Relaxed crystal structures

InGa4Sb5 (R3m), relaxed in r2SCAN+rVV10:
{"group": "R3m", "cell": {"a": 4.377, "c": 53.758}, "sites": [["In", "3a", 0, 0, 0], ["Ga", "3a", 0, 0, 0.1988], ["Ga", "3a", 0, 0, 0.4016], ["Ga", "3a", 0, 0, 0.5973], ["Ga", "3a", 0, 0, 0.8002], ["Sb", "3a", 0, 0, 0.0523], ["Sb", "3a", 0, 0, 0.248], ["Sb", "3a", 0, 0, 0.4509], ["Sb", "3a", 0, 0, 0.6463], ["Sb", "3a", 0, 0, 0.8495]]}

PrZnAsO (P4/nmm), relaxed in r2SCAN+rVV10:
{"group": "P4/nmm", "origin": 2, "cell": {"a": 4.048, "c": 9.006}, "sites": [["Pr", "2c", 0.25, 0.25, 0.3665], ["Zn", "2a", 0.75, 0.25, 0], ["As", "2c", 0.25, 0.25, 0.8278], ["O", "2b", 0.75, 0.25, 0.5]]}
